Relaxed structures from a DFT study of one NH3 molecule in organosilicate glass (SiCOH) with two methyl groups to three Si (modelled as Si27C18O45H54)

They can include metastable forms, forms that only their symmetry keeps from distorting, and reference structures, such as a clean host or a free molecule. Many lattices were held, and may come from another functional. Learned potentials proposed many of the starting structures, and made any amorphous part.

A cell of the film with one added NH3 (18 C, 57 H, 1 N, 45 O and 27 Si atoms), relaxed in r2SCAN+rVV10:
148
Lattice="12.2926 -0.1886 -0.4651 -0.1906 12.2777 -0.1508 -0.4662 -0.141 12.1896" pbc="T T T"
O 9.939 8.112 -0.444
O 10.98 10.529 -0.303
Si 2.264 11.391 -0.174
O 10.434 2.636 -0.142
O 0.728 2.393 0.01
Si 6.31 10.057 -0.031
Si 5.111 0.507 0.198
Si 3.593 8.647 0.171
H 8.763 12.073 0.247
H 9.059 5.232 0.303
H 10.818 5.34 0.273
O 5.123 9.105 0.497
O 3.625 0.038 0.619
Si 11.792 2.127 0.603
O 5.516 3.648 0.741
O 7.993 2.687 0.827
C 9.929 5.615 0.847
Si 11.847 11.299 0.815
O 1.118 11.322 0.944
O 11.602 0.566 1.01
Si 9.78 7.424 1.024
O 7.355 10.234 1.199
O 5.895 1.154 1.467
Si 6.545 2.661 1.535
O 8.312 7.817 1.639
O 2.841 8.299 1.562
H 9.969 5.099 1.808
O 10.905 8.083 2.027
H 0.083 4.347 2.347
O 11.598 10.655 2.269
Si 7.892 9.219 2.352
C -0.123 3.297 2.576
H 11.339 3.075 2.824
H 2.648 0.554 2.881
Si 10.823 9.421 2.978
H 7.575 0.08 3.089
H 0.762 2.88 3.071
O 6.678 3.091 3.075
H 3.618 3.267 3.139
O 9.232 9.816 3.056
Si 3.018 8.301 3.18
H 4.202 4.889 3.544
H 0.746 7.393 3.538
O 4.493 7.704 3.515
O 6.78 9.026 3.487
H 1.997 6.145 3.599
O 2.886 9.823 3.738
C 2.407 0.344 3.926
C 4.077 3.871 3.93
H 9.029 4.571 3.859
C 1.754 7.172 3.897
H 1.339 0.113 3.999
C 7.746 0.138 4.168
Si 5.868 7.972 4.329
O 4.825 11.53 4.276
H 8.159 11.558 4.313
H 8.338 1.038 4.369
Si 5.72 3.195 4.409
O 6.68 6.567 4.396
Si 3.226 11.244 4.449
H 2.605 1.243 4.521
H 9.686 6.037 4.611
C 11.577 9.163 4.628
H 3.385 3.903 4.777
C 9.1 5.13 4.798
H 1.752 7.208 4.992
H 0.374 9.329 4.996
Si 6.159 0.208 5.084
O 5.579 1.738 5.108
H 11.254 8.228 5.097
H 11.303 9.988 5.294
O 6.5 4.166 5.449
Si 7.404 5.518 5.4
H 9.647 4.512 5.517
H 8.935 9.774 5.465
C 5.516 8.611 6.013
H 4.883 9.5 5.977
O 2.921 11.108 6.039
N 9.098 10.125 6.409
H 6.436 8.869 6.54
O 6.221 12.01 6.476
H 5.002 7.846 6.607
H 8.228 2.283 6.654
H 8.226 10.563 6.703
H 4.238 5.075 6.774
O 7.436 6.161 6.884
H 9.214 9.307 7.007
H 9.108 1.097 7.634
C 8.656 2.093 7.645
H 3.296 3.816 7.599
H 11.449 0.853 7.701
C 3.856 4.745 7.745
Si 2.871 11.107 7.653
H 9.453 2.825 7.813
H 1.314 9.224 7.791
H 2.995 8.683 7.909
Si 5.898 11.795 8.043
H 3.162 5.508 8.116
C 2.291 9.459 8.229
H 11.126 11.483 8.151
O 2.07 0.031 8.276
O 4.349 11.421 8.264
O 6.285 3.385 8.433
Si 7.438 6.455 8.477
C 11.642 0.216 8.57
H 9.824 5.944 8.573
O 6.832 10.595 8.589
O 7.4 8.063 8.668
Si 7.317 2.231 8.904
Si 5.233 4.506 8.938
O 6.483 0.84 9.025
O 6.063 5.892 9.144
C 8.964 5.744 9.222
H 11.267 7.845 9.184
H 2.202 9.412 9.317
H 11.007 0.57 9.391
H 8.885 4.662 9.357
Si 1.122 0.512 9.499
Si 7.422 9.425 9.517
H 11.677 4.181 9.746
H 0.956 5.063 9.768
H -0.277 9.63 9.821
O 1.502 2.054 9.88
C 11.561 8.614 9.906
O 8.964 9.759 9.879
H 9.171 6.182 10.202
O 7.898 2.634 10.381
O 4.637 4.065 10.378
H 3.803 7.295 10.355
C 0.393 4.588 10.578
O 1.231 11.848 10.64
H 2.125 6.907 10.785
Si 10.113 9.189 10.878
O 6.552 9.259 10.869
H 9.204 -0.164 10.983
H 0.039 8.381 11.025
Si 1.208 3.039 11.144
H 7.454 -0.128 11.157
C 3.123 7.095 11.191
O 4.521 1.551 11.275
H 0.302 5.311 11.397
C 8.39 0.17 11.63
Si 4.201 3.129 11.593
H 3.47 6.183 11.686
O 2.363 9.777 11.683
O 5.259 11.359 11.692
Si 8.442 1.987 11.779
O 2.627 3.347 11.889

A cell of the film with one added NH3 (18 C, 57 H, 1 N, 45 O and 27 Si atoms), relaxed in r2SCAN+rVV10:
148
Lattice="12.2926 -0.1886 -0.4651 -0.1906 12.2777 -0.1508 -0.4662 -0.141 12.1896" pbc="T T T"
Si 8.722 2.262 -0.352
O 9.998 8.116 -0.334
O 10.951 10.579 -0.332
Si 2.278 11.404 -0.069
O 10.214 2.815 0.024
Si 6.309 10.101 -0.009
Si 3.616 8.624 0.166
Si 5.066 0.574 0.285
Si 11.73 2.283 0.253
O 5.16 9.06 0.448
H 8.817 -0.02 0.61
H 6.764 5.479 0.629
O 11.68 0.717 0.677
O 7.716 2.965 0.707
O 4.93 3.606 0.736
H 9.592 5.175 0.668
H 11.29 5.609 0.723
Si 11.801 11.44 0.732
O 3.617 0.02 0.793
O 1.075 11.301 0.997
C 10.325 5.775 1.213
Si 9.935 7.556 1.189
O 7.343 10.212 1.236
O 5.867 1.379 1.414
Si 6.292 3.047 1.515
N 6.691 5.111 1.58
O 2.932 8.174 1.565
H 0.652 4.394 1.719
O 8.427 7.839 1.77
C 0.356 3.387 2.026
H 5.925 5.614 2.033
H 7.54 5.388 2.074
O 10.987 8.401 2.123
H 1.275 2.83 2.244
H 10.399 5.381 2.231
O 11.389 11.028 2.239
Si 7.882 9.241 2.415
H 12.074 3.273 2.489
H 2.638 0.539 3.036
Si 10.766 9.755 3.028
H 7.486 0.34 3.072
O 6.376 3.119 3.142
O 9.147 9.946 3.148
Si 3.047 8.229 3.186
H 3.383 3.317 3.341
O 6.73 8.95 3.483
H 1.803 6.171 3.625
H 0.713 7.567 3.575
O 4.486 7.574 3.603
O 2.965 9.775 3.667
H 3.91 4.907 3.914
C 1.693 7.222 3.916
H 8.977 4.39 4.018
H 1.328 -0.02 4.095
C 2.387 0.252 4.061
C 7.69 0.297 4.146
C 3.84 3.847 4.184
H 8.127 11.706 4.202
O 4.849 11.496 4.282
H 8.259 1.195 4.413
Si 5.877 7.9 4.382
Si 5.52 3.171 4.521
O 6.714 6.502 4.456
Si 3.268 11.152 4.476
H 2.543 1.117 4.715
C 11.549 9.624 4.682
H 9.646 5.85 4.781
H 3.171 3.76 5.045
C 9.029 4.961 4.953
H 1.717 7.268 5.01
Si 6.129 0.229 5.101
H 0.344 9.723 5.057
O 5.432 1.704 5.208
H 11.176 8.757 5.236
H 11.335 10.522 5.272
O 6.355 4.128 5.543
Si 7.332 5.419 5.511
H 9.535 4.332 5.691
H 4.978 9.481 6.008
C 5.593 8.581 6.054
O 3.003 10.865 6.056
H 6.54 8.845 6.53
O 6.252 11.992 6.464
H 8.19 2.176 6.641
H 5.095 7.848 6.698
H 4.323 5.211 6.795
O 7.354 6.071 6.992
H 3.208 4.055 7.546
H 11.387 0.203 7.613
H 9.145 1.151 7.727
C 8.601 2.098 7.652
C 3.877 4.899 7.743
Si 2.99 10.843 7.671
H 9.321 2.91 7.794
H 1.524 8.888 7.806
H 3.222 8.417 8.003
Si 5.98 11.7 8.024
H 3.275 5.729 8.13
H 11.3 10.887 8.217
O 1.928 11.964 8.167
C 2.478 9.177 8.262
O 4.457 11.226 8.261
O 6.13 3.257 8.425
C 11.468 11.955 8.385
O 6.992 10.537 8.509
Si 7.417 6.372 8.586
H 9.84 6.046 8.66
O 7.303 7.973 8.779
Si 7.244 2.178 8.899
O 6.501 0.739 9.049
Si 5.169 4.44 8.97
H -0.381 4.419 9.102
H 1.287 5.015 9.187
H 10.971 0.004 9.323
H 9.002 4.641 9.345
O 6.11 5.728 9.317
C 8.996 5.732 9.284
H 2.351 9.174 9.348
Si 1.111 0.262 9.438
H 11.432 7.722 9.388
O 1.313 1.88 9.469
Si 7.471 9.387 9.52
C 0.468 4.588 9.772
O 9.039 9.615 9.853
H -0.064 9.484 10.032
C 11.677 8.517 10.099
O 7.834 2.641 10.346
O 4.457 3.973 10.345
H 9.165 6.117 10.294
H 3.787 7.281 10.32
H 0.159 5.327 10.52
Si 0.959 3.011 10.583
H 2.108 6.911 10.76
O 1.289 11.927 10.752
Si 10.164 9.155 10.925
O 6.597 9.39 10.878
H 9.135 -0.045 11.218
O 4.292 1.465 11.236
C 3.111 7.091 11.159
H 7.378 -0.072 11.315
H 0.061 8.287 11.318
O -0.262 2.444 11.482
Si 3.861 3.022 11.492
O 2.257 3.212 11.548
H 3.446 6.171 11.649
C 8.277 0.292 11.808
O 2.361 9.782 11.768
O 5.216 11.402 11.81

A cell of the film with one added NH3 (18 C, 57 H, 1 N, 45 O and 27 Si atoms), relaxed in r2SCAN+rVV10:
148
Lattice="12.2926 -0.1886 -0.4651 -0.1906 12.2777 -0.1508 -0.4662 -0.141 12.1896" pbc="T T T"
Si 6.319 10.136 -0.333
O 11.091 10.469 -0.322
C 3.141 7.084 -0.21
O 10.517 2.572 -0.106
H 8.948 5.247 -0.107
O 5.199 9.003 -0.107
Si 2.193 11.377 -0.031
Si 5.045 0.564 0.094
H 2.121 6.856 0.113
H 10.691 5.263 0.166
H 3.807 6.343 0.245
H 8.781 12.075 0.231
Si 3.649 8.768 0.303
O 0.848 2.479 0.389
O 3.587 0.078 0.602
O 5.58 3.708 0.616
C 9.731 5.58 0.584
Si 11.785 2.07 0.79
O 8.038 2.683 0.781
Si 9.63 7.39 0.784
Si 11.84 11.205 0.902
O 7.211 10.269 1.018
O 11.617 0.481 1.088
O 1.149 11.236 1.188
O 5.882 1.204 1.333
O 8.136 7.811 1.299
Si 6.563 2.695 1.43
H 9.579 5.053 1.529
O 10.706 7.985 1.872
O 3.459 9.013 1.888
Si 7.697 9.158 2.101
H 11.999 4.067 2.214
O 11.432 10.52 2.303
C 11.879 2.991 2.379
H 1.952 6.424 2.814
H 0.765 7.74 2.813
H 7.352 0.124 2.883
Si 10.591 9.261 2.904
O 9.006 9.685 2.907
H 2.536 0.504 2.986
H 10.967 2.842 2.968
O 6.667 3.138 2.969
H 3.599 3.43 3.036
O 6.493 8.888 3.119
C 1.639 7.338 3.333
H 0.437 2.83 3.438
Si 3.051 8.514 3.378
H 4.224 5.032 3.477
C 4.082 4.006 3.834
H 9.029 4.605 3.794
C 7.596 0.101 3.947
C 2.295 0.382 4.044
O 4.32 7.714 4.012
H 7.916 11.433 3.995
H 1.226 0.157 4.132
H 8.304 0.912 4.155
Si 5.702 3.267 4.293
H 1.33 7.051 4.343
Si 5.886 8.004 4.342
O 2.709 9.839 4.255
O 4.712 11.556 4.348
O 6.683 6.589 4.368
H 9.681 6.071 4.546
H 2.494 1.329 4.558
C 11.241 8.85 4.565
H 3.401 4.038 4.69
C 9.108 5.158 4.736
Si 3.125 11.354 4.686
H 11.072 7.798 4.814
O 5.5 1.798 4.947
Si 6.092 0.281 4.978
H 0.026 9.229 5.068
H 10.735 9.469 5.315
O 6.52 4.169 5.367
H 9.672 4.539 5.441
Si 7.415 5.528 5.357
H 9.935 11.831 5.843
C 6.017 8.884 5.938
H 5.426 9.801 5.899
H 8.411 11.306 6.098
H 7.05 9.149 6.177
N 9.389 11.077 6.257
O 2.931 11.49 6.292
O 6.494 -0.065 6.522
H 8.331 2.268 6.609
H 4.507 5.324 6.723
H 5.637 8.267 6.757
O 7.429 6.135 6.855
H 9.525 11.131 7.264
H 11.883 0.69 7.427
H 3.497 4.044 7.419
C 8.784 2.296 7.606
H 9.431 1.419 7.707
H 9.41 3.191 7.668
C 4.065 4.951 7.65
H 3.148 8.75 7.74
H 11.741 11.256 7.728
H 1.492 9.343 7.904
Si 3.12 11.183 7.867
Si 6.16 11.846 7.935
H 3.362 5.705 8.022
H 9.941 5.853 8.305
C 2.52 9.486 8.254
O 7.231 10.687 8.288
O 4.685 11.312 8.277
Si 7.582 6.486 8.432
O 6.343 3.409 8.464
O 7.582 8.097 8.586
C -0.332 0.189 8.737
O 2.514 0.063 8.834
H 11.081 0.138 8.912
Si 7.452 2.31 8.88
Si 5.346 4.601 8.922
O 6.714 0.864 8.974
C 9.156 5.767 9.065
O 6.264 5.92 9.214
H 11.451 7.806 9.158
H 9.043 4.711 9.323
H 2.549 9.28 9.328
Si 7.689 9.527 9.305
Si 1.21 0.478 9.69
O 9.237 9.817 9.696
H 11.512 4.045 9.948
C 11.747 8.525 9.928
H 0.015 9.521 9.914
H 0.725 5.059 9.959
H 9.494 6.284 9.965
O 1.337 2.039 10.114
O 4.594 4.157 10.291
O 8.046 2.675 10.36
O 6.762 9.55 10.619
C 0.206 4.545 10.774
Si 10.262 9.175 10.789
H 2.729 6.813 10.894
O 0.952 11.844 10.886
H 9.229 -0.199 10.965
H 7.478 -0.108 11.14
H 0.138 8.211 11.084
O 4.412 1.625 11.191
Si 1.15 3.076 11.354
Si 4.181 3.219 11.517
O 9.464 7.974 11.546
O 5.166 11.429 11.521
C 8.423 0.165 11.608
H 0.048 5.269 11.579
O 2.303 9.785 11.742
Si 8.519 1.98 11.761
O 2.633 3.482 11.896

A cell of the film with one added NH3 (18 C, 57 H, 1 N, 45 O and 27 Si atoms), relaxed in r2SCAN+rVV10:
148
Lattice="12.2926 -0.1886 -0.4651 -0.1906 12.2777 -0.1508 -0.4662 -0.141 12.1896" pbc="T T T"
Si 8.927 2.111 -0.368
O 9.896 8.115 -0.441
Si 6.232 10.052 -0.348
C 3.04 7.011 -0.194
O 11.045 10.48 -0.234
O 5.113 8.911 -0.141
O 10.443 2.571 0.007
Si 2.136 11.329 0.022
Si 4.996 0.492 0.096
H 9.004 5.221 0.093
H 3.739 6.268 0.206
H 2.045 6.767 0.191
O 0.765 2.414 0.283
H 10.746 5.318 0.346
Si 3.574 8.688 0.319
H 8.696 12.089 0.367
O 3.542 0.024 0.633
O 5.403 3.621 0.652
Si 11.776 2.072 0.798
O 7.922 2.726 0.768
C 9.777 5.582 0.78
Si 9.604 7.386 0.985
O 7.097 10.193 1.016
Si 11.809 11.215 0.979
O 11.602 0.498 1.178
O 5.859 1.129 1.321
O 1.113 11.216 1.264
Si 6.455 2.652 1.437
O 8.09 7.777 1.467
H 9.662 5.037 1.719
O 3.436 8.908 1.913
O 10.636 8.011 2.106
Si 7.612 9.169 2.161
C 12.031 3.054 2.333
O 11.393 10.554 2.391
H -0.098 4.302 2.572
H 1.856 6.386 2.888
H 0.711 7.74 2.933
O 8.91 9.81 2.904
H 7.352 -0.025 2.967
H 11.162 2.984 2.996
O 6.56 3.09 2.977
Si 10.481 9.366 3.025
H 2.483 0.472 3.089
H 3.525 3.408 3.099
O 6.435 8.926 3.216
H 0.617 2.875 3.341
C 1.592 7.31 3.417
Si 3.033 8.45 3.416
H 4.137 5.009 3.558
H 8.985 4.51 3.792
H 10.903 0.321 3.931
C 4.008 3.977 3.902
C 7.586 0.147 4.021
O 4.299 7.637 4.046
C 2.262 0.326 4.149
H 8.161 1.078 4.084
H 8.029 11.605 4.217
H 1.202 0.073 4.258
Si 5.639 3.243 4.329
O 2.728 9.793 4.275
O 6.707 6.6 4.402
H 1.314 7.029 4.439
Si 5.848 7.98 4.403
O 4.705 11.539 4.395
H 9.698 5.967 4.508
H 2.453 1.265 4.681
C 9.093 5.079 4.721
Si 3.126 11.299 4.747
H 3.333 3.991 4.763
C 10.988 9.12 4.767
N 11.041 0.595 4.904
H 11.698 1.374 4.892
Si 6.068 0.274 5.044
O 5.454 1.786 5.015
H 10.153 0.967 5.234
H 10.371 8.373 5.278
H -0.256 8.997 5.288
H 10.895 10.075 5.297
O 6.487 4.164 5.364
H 9.643 4.454 5.433
Si 7.418 5.498 5.362
C 5.922 8.831 6.019
H 5.287 9.719 5.99
H 6.935 9.148 6.274
O 2.951 11.379 6.357
O 6.464 -0.079 6.581
H 8.334 2.177 6.635
H 4.459 5.227 6.733
H 5.566 8.181 6.824
O 7.484 6.087 6.867
H 11.822 0.182 7.307
H 3.531 3.879 7.418
C 8.798 2.161 7.628
H 9.392 1.246 7.716
H 9.479 3.016 7.697
C 4.048 4.815 7.659
H 3.207 8.62 7.761
H 11.697 10.868 7.904
Si 3.139 11.059 7.93
H 3.308 5.522 8.049
H 1.549 9.192 7.994
Si 6.166 11.794 7.983
C 11.71 11.943 8.118
C 2.589 9.342 8.305
O 7.27 10.655 8.312
O 4.701 11.234 8.341
Si 7.571 6.445 8.448
O 6.396 3.365 8.461
H 9.951 5.875 8.465
O 7.582 8.058 8.59
O 2.478 -0.111 8.905
H 11.002 -0.121 8.86
Si 7.468 2.239 8.906
Si 5.357 4.523 8.917
O 6.7 0.812 9.037
C 9.114 5.734 9.157
O 6.225 5.881 9.181
Si 7.675 9.479 9.336
H 9.012 4.664 9.358
H 11.394 7.694 9.358
H 2.66 9.125 9.375
Si 1.117 0.302 9.677
H 11.393 3.939 9.835
H 0.601 4.908 9.762
O 9.201 9.735 9.81
O 1.184 1.897 9.998
H 9.371 6.216 10.103
C 11.701 8.43 10.108
H 0.004 9.39 10.079
O 4.643 4.068 10.301
O 8.069 2.624 10.377
C 0.103 4.434 10.615
O 6.692 9.481 10.611
H 2.558 6.756 10.907
Si 10.217 9.137 10.928
O 0.875 11.785 10.949
H 9.163 -0.241 11.104
O 4.358 1.54 11.182
Si 1.046 2.972 11.21
H 7.411 -0.131 11.26
H 0.06 8.116 11.292
H -0.013 5.191 11.397
Si 4.108 3.134 11.481
O 5.085 11.347 11.51
C 8.354 0.15 11.728
O 2.536 3.403 11.714
O 2.223 9.726 11.804

A cell of the film with one added NH3 (18 C, 57 H, 1 N, 45 O and 27 Si atoms), relaxed in r2SCAN+rVV10:
148
Lattice="12.0639 -0.3809 0.3076 -0.384 12.4813 -0.1706 0.303 -0.1637 11.7878" pbc="T T T"
O 5.595 1.757 0.246
O 10.892 5.69 0.232
H 6.823 10.819 0.196
H 5.097 11.226 0.174
Si 6.889 0.779 0.269
Si 4.054 2.254 0.286
H 10.792 2.517 0.255
C 11.775 2.97 0.399
O 8.86 9.074 0.645
C 6.075 11.531 0.561
O 11.602 11.828 0.635
H 0.305 2.659 0.699
Si 7.464 5.141 0.693
O 3.082 1.039 0.77
O 0.198 9.7 0.828
O 2.183 8 0.903
O 1.145 5.562 1.045
O 8.006 6.615 1.065
Si 11.677 4.622 1.2
O 7.98 1.353 1.325
O 8.433 3.97 1.269
O 3.921 3.387 1.445
O 6.032 4.964 1.422
Si 0.06 11.182 1.47
O 3.672 6.002 1.589
H 6.051 11.428 1.65
Si 2.186 6.598 1.692
Si 8.497 7.974 1.796
Si 4.572 4.737 2.022
O 1.522 11.647 1.99
Si 8.41 2.632 2.198
Si 2.697 0.584 2.293
H 10.815 7.372 2.328
O 11.019 4.632 2.677
O 7.256 8.609 2.664
O 1.683 1.678 2.95
O 9.853 2.435 2.875
C 9.925 7.646 2.896
O 11.081 10.782 3.001
H 4.287 11.885 3.012
H 4.962 1.154 3.084
C 4.214 0.389 3.322
O 1.808 6.835 3.256
O 7.315 2.82 3.403
H 10.162 8.532 3.487
O 4.616 4.632 3.645
H 9.682 6.821 3.571
Si 10.61 3.585 3.894
O 5.721 6.961 4.054
Si 6.627 8.305 4.115
H 9.267 0.377 4.191
H 8.344 11.177 4.208
Si 0.851 1.858 4.344
H 3.974 0.499 4.382
O 3.029 8.935 4.395
O 11.787 2.599 4.455
H 0.358 5.505 4.494
Si 1.882 7.799 4.543
Si 10.767 11.372 4.489
O 5.634 9.511 4.58
C 9.028 11.939 4.597
O 0.16 0.435 4.722
Si 5.459 5.509 4.716
O 0.423 8.441 4.748
Si 7.699 3.434 4.87
O 9.276 3.841 4.872
O 6.86 4.816 5.078
N 11.458 4.978 5.103
H 10.992 5.888 5.087
O 7.826 8.098 5.17
H 2.583 3.229 5.427
Si 4.226 9.436 5.401
O 11.013 10.187 5.565
C 1.975 2.365 5.72
H 2.858 11.44 5.688
H 9.152 -0.362 5.816
O 2.241 6.882 5.85
H 2.657 1.56 6.013
H 6.178 1.944 6.027
H 4.562 11.813 6.001
H 11.476 4.666 6.074
O 4.596 5.674 6.078
Si 11.505 8.773 6.146
C 3.779 11.064 6.145
C 7.207 2.275 6.214
H 7.842 1.387 6.261
O 10.208 7.788 6.299
H 1.397 2.639 6.61
Si 8.611 8.011 6.585
O 4.35 8.28 6.567
Si 3.63 6.813 6.727
H 7.217 2.771 7.19
H 8.277 5.659 7.187
H 3.605 10.956 7.22
O 8.424 9.45 7.311
H 1.144 10.126 7.278
C 0.34 9.395 7.426
C 8.015 6.625 7.629
H 6.926 6.648 7.751
H 0.793 8.467 7.789
H 5.857 11.15 7.909
H 9.198 2.232 8.172
H 11.976 6.067 8.341
H 0.388 -0.048 8.515
H 10.853 1.679 8.468
C 3.316 6.41 8.485
H 11.752 9.398 8.523
H 5.598 9.508 8.519
H 2.958 5.38 8.586
H 8.474 6.696 8.619
Si 7.956 10.202 8.666
C 6.137 10.444 8.697
O 8.729 11.639 8.675
C 9.893 1.9 8.947
H 2.575 7.074 8.939
H 10.77 4.928 8.955
H 0.42 5.066 9.022
H 4.243 6.494 9.063
C 11.706 5.444 9.2
H 1.362 11.999 9.399
C 0.796 0.054 9.527
H 1.009 1.114 9.705
H 3.838 1.936 9.674
H 10.047 2.725 9.65
H 2.205 10.046 9.723
H 5.807 10.863 9.651
Si 9.271 0.428 9.857
O 8.409 9.302 9.95
H 4.525 3.515 10.088
H 8.568 4.906 10.167
H 6.904 5.494 10.233
C 3.842 2.73 10.429
H 7.245 3.759 10.431
H 2.835 3.156 10.487
O 10.229 7.466 10.484
H 3.617 9.307 10.489
O 7.834 0.72 10.557
C 7.602 4.77 10.662
Si 11.492 6.464 10.723
O 0.76 7.739 10.687
C 2.67 9.821 10.687
O 10.837 10.02 10.662
H 0.495 3.281 10.898
Si 9.664 8.926 10.898
Si 11.271 11.572 10.933
O 10.319 0.014 11.038
H 2.897 10.765 11.195
Si 1.575 8.73 11.689

A cell of the film with one added NH3 (18 C, 57 H, 1 N, 45 O and 27 Si atoms), relaxed in r2SCAN+rVV10:
148
Lattice="12.0639 -0.3809 0.3076 -0.384 12.4813 -0.1706 0.303 -0.1637 11.7878" pbc="T T T"
H 4.927 11.135 0.158
Si 6.739 0.669 0.324
O 5.479 1.685 0.281
Si 3.967 2.266 0.305
H 10.94 2.469 0.285
C 11.911 2.967 0.338
H 6.65 10.713 0.263
H 0.524 2.69 0.587
Si 7.495 5.063 0.645
O 8.881 8.966 0.615
C 5.887 11.426 0.596
O 11.64 11.802 0.632
O 2.945 1.105 0.813
O 2.291 8.031 0.827
O 0.267 9.693 0.875
O 1.239 5.605 0.974
Si 11.799 4.627 1.121
O 8.086 6.491 1.1
O 8.405 3.813 1.18
O 6.045 4.907 1.348
O 7.805 1.207 1.429
O 3.884 3.417 1.45
Si 0.07 11.175 1.497
O 3.745 6.041 1.613
Si 2.255 6.65 1.659
H 5.809 11.317 1.682
Si 8.552 7.885 1.796
Si 4.603 4.737 2.016
O 1.493 11.691 2.079
Si 8.339 2.522 2.16
H 10.875 7.333 2.324
Si 2.61 0.66 2.351
O 11.119 4.58 2.602
O 7.297 8.545 2.623
O 9.844 2.272 2.736
C 9.986 7.609 2.894
O 1.565 1.728 3.005
O 11.043 10.78 2.984
H 4.879 1.305 3.082
H 4.229 12.042 3.114
O 1.812 6.898 3.189
C 4.144 0.545 3.371
O 7.39 2.837 3.447
H 10.222 8.523 3.441
Si 10.576 3.447 3.615
O 4.71 4.603 3.631
H 9.792 6.812 3.619
O 5.728 6.961 4.014
H 8.952 0.033 4.075
Si 6.638 8.303 4.073
H 8.296 10.788 4.161
H 3.915 0.716 4.426
Si 0.705 1.936 4.375
O 3.02 8.952 4.361
O 11.781 2.829 4.472
Si 1.878 7.799 4.517
O 5.633 9.52 4.474
Si 10.653 11.358 4.458
C 8.844 11.66 4.532
O 9.427 4.055 4.605
Si 5.51 5.519 4.703
O 0.432 8.456 4.748
Si 7.872 3.572 4.83
O 11.875 0.231 4.948
O 6.948 4.882 5.056
O 7.811 8.125 5.159
Si 4.242 9.441 5.333
H 2.475 3.111 5.599
O 11.112 10.269 5.565
H 2.925 11.475 5.61
H 8.519 11.844 5.56
C 1.779 2.296 5.826
O 2.294 6.88 5.8
H 4.627 11.806 5.975
H 2.36 1.422 6.137
O 4.649 5.672 6.061
Si 11.53 8.815 6.134
C 3.824 11.073 6.088
H 6.692 1.934 6.173
H 8.439 1.685 6.326
C 7.657 2.447 6.264
O 10.196 7.9 6.298
O 4.407 8.287 6.492
Si 8.603 8.066 6.574
H 1.164 2.606 6.678
Si 3.674 6.829 6.688
H 7.639 3.017 7.198
H 8.267 5.719 7.187
H 3.616 10.953 7.156
O 8.368 9.508 7.295
H 1.185 10.134 7.276
C 0.369 9.415 7.417
C 8.024 6.686 7.635
H 6.941 6.722 7.797
H 0.807 8.477 7.77
H 5.77 11.058 7.99
H 11.998 6.029 8.276
H 0.223 -0.03 8.515
H 9.11 2.365 8.517
C 3.366 6.471 8.455
H 11.786 9.419 8.518
H 10.759 1.738 8.64
H 3.1 5.418 8.593
H 8.518 6.751 8.608
H 5.608 9.414 8.636
Si 7.928 10.196 8.689
O 8.687 11.644 8.733
C 6.106 10.379 8.778
H 2.55 7.081 8.855
H 10.92 4.818 8.968
H 0.593 5.123 8.986
H 4.255 6.684 9.061
C 9.835 1.921 9.199
C 11.81 5.425 9.168
H 1.264 12.097 9.338
C 0.667 0.098 9.508
H 0.829 1.168 9.677
H 3.754 1.948 9.692
H 2.032 10.189 9.749
H 5.784 10.794 9.736
O 8.436 9.265 9.937
Si 9.207 0.381 9.979
H 10.053 2.654 9.984
H 4.554 3.478 10.092
H 8.614 4.893 10.121
H 6.955 5.502 10.197
H 7.273 3.759 10.348
H 3.506 9.364 10.261
C 3.811 2.75 10.436
O 10.262 7.421 10.429
H 2.841 3.253 10.477
O 7.746 0.617 10.649
C 7.644 4.758 10.608
C 2.616 9.889 10.625
Si 11.55 6.45 10.675
O 0.778 7.76 10.693
O 10.864 9.975 10.682
H 0.535 3.285 10.796
Si 9.695 8.87 10.874
H 6.597 7.978 11.05
Si 11.238 11.541 10.963
N 5.611 7.731 11.139
O 10.236 -0.086 11.16
H 2.93 10.794 11.158
H 5.169 8.515 11.618
Si 1.613 8.756 11.67
H 5.553 6.963 11.809
O 11.255 5.494 11.966
